Relaxed surfaces of GaSe (Pmn21)

Miller indices refer to the conventional cell with roughly a = 3.8 Å, b = 8.5 Å, c = 5.8 Å. A slab's termination, or an adsorbate's site, needn't be the most stable one. Unless it was free, the lattice is the bulk crystal's, which may come from another functional.

A (010) slab (8 Ga and 8 Se atoms), relaxed in r2SCAN+rVV10:
16
Lattice="3.8111 0 0 0 5.9013 0 0 0 29.5772" pbc="T T F"
Se 0 4.619 6.454
Ga 1.906 3.89 7.617
Ga 1.906 2.557 9.638
Se 1.906 0.074 9.808
Se 0 2.979 11.151
Ga 0 5.423 11.298
Ga 0 0.304 13.629
Se 1.906 1.802 13.968
Se 0 4.753 15.609
Ga 1.906 3.254 15.948
Ga 1.906 2.472 18.28
Se 1.906 0.028 18.426
Se 0 3.025 19.769
Ga 0 5.508 19.939
Ga 0 0.94 21.96
Se 1.906 1.669 23.123

A (001) slab (24 Ga and 24 Se atoms), relaxed in r2SCAN+rVV10 with the first 26 atoms held:
48
Lattice="7.6222 0 0 0 8.6848 0 0 0 31.6439" pbc="T T F"
Se 0 7.819 11.453
Se 3.811 7.819 11.453
Ga 0 3.461 12.093
Ga 3.811 3.461 12.093
Se 1.906 4.927 12.59
Se 5.717 4.927 12.59
Ga 0 1.135 12.871
Ga 3.811 1.135 12.871
Se 1.906 0.866 14.404
Se 5.717 0.866 14.404
Ga 1.906 5.224 15.043
Ga 5.717 5.224 15.043
Se 0 3.758 15.541
Se 3.811 3.758 15.541
Ga 1.906 7.55 15.822
Ga 5.717 7.55 15.822
Se 0 7.819 17.355
Se 3.811 7.819 17.355
Ga 0 3.461 17.994
Ga 3.811 3.461 17.994
Se 1.906 4.927 18.491
Se 5.717 4.927 18.491
Ga 0 1.135 18.773
Ga 3.811 1.135 18.773
Se 1.906 0.866 20.305
Se 5.717 0.866 20.305
Se 2.051 0.542 8.087
Se 5.572 0.542 8.087
Ga 0 1.247 9.064
Se 3.811 3.703 9.582
Se 0 3.801 9.604
Ga 1.995 5.314 9.803
Ga 5.627 5.314 9.803
Ga 1.973 7.742 9.865
Ga 5.649 7.742 9.865
Ga 1.873 5.194 20.889
Ga 5.749 5.194 20.889
Ga 1.868 7.499 21.612
Ga 5.755 7.499 21.612
Se 0 3.938 21.849
Se 3.811 4.04 21.896
Se 3.811 7.938 23.112
Se 0 7.778 23.218
Ga 3.811 5.651 23.847
Ga 0 5.37 23.866
Ga 3.811 2.711 24.642
Se 1.976 4.905 25.177
Se 5.646 4.905 25.177

A (110) slab (12 Ga and 12 Se atoms), relaxed in r2SCAN+rVV10:
24
Lattice="5.9013 0 0 0 9.4842 0 0 0 23.3608" pbc="T T F"
Se 1.714 0.206 6.817
Se 3.14 5.919 7.274
Ga 5.28 6.398 8.042
Ga 2.967 1.653 8.146
Ga 0.537 8.512 8.519
Ga 2.649 4.042 8.673
Se 0.16 4.218 8.789
Se 4.88 0.782 9.402
Se 1.989 7.959 10.432
Se 3.122 4.536 11.049
Ga 5.577 4.754 11.156
Ga 3.424 0.278 11.319
Ga 0.473 6.909 12.042
Ga 2.626 2.433 12.205
Se 0.172 2.652 12.312
Se 4.94 8.712 12.929
Se 1.93 6.405 13.959
Se 3.111 2.969 14.572
Ga 5.6 3.145 14.688
Ga 3.487 8.159 14.842
Ga 0.017 5.534 15.215
Ga 2.33 0.789 15.319
Se 0.189 1.268 16.087
Se 4.664 6.982 16.543
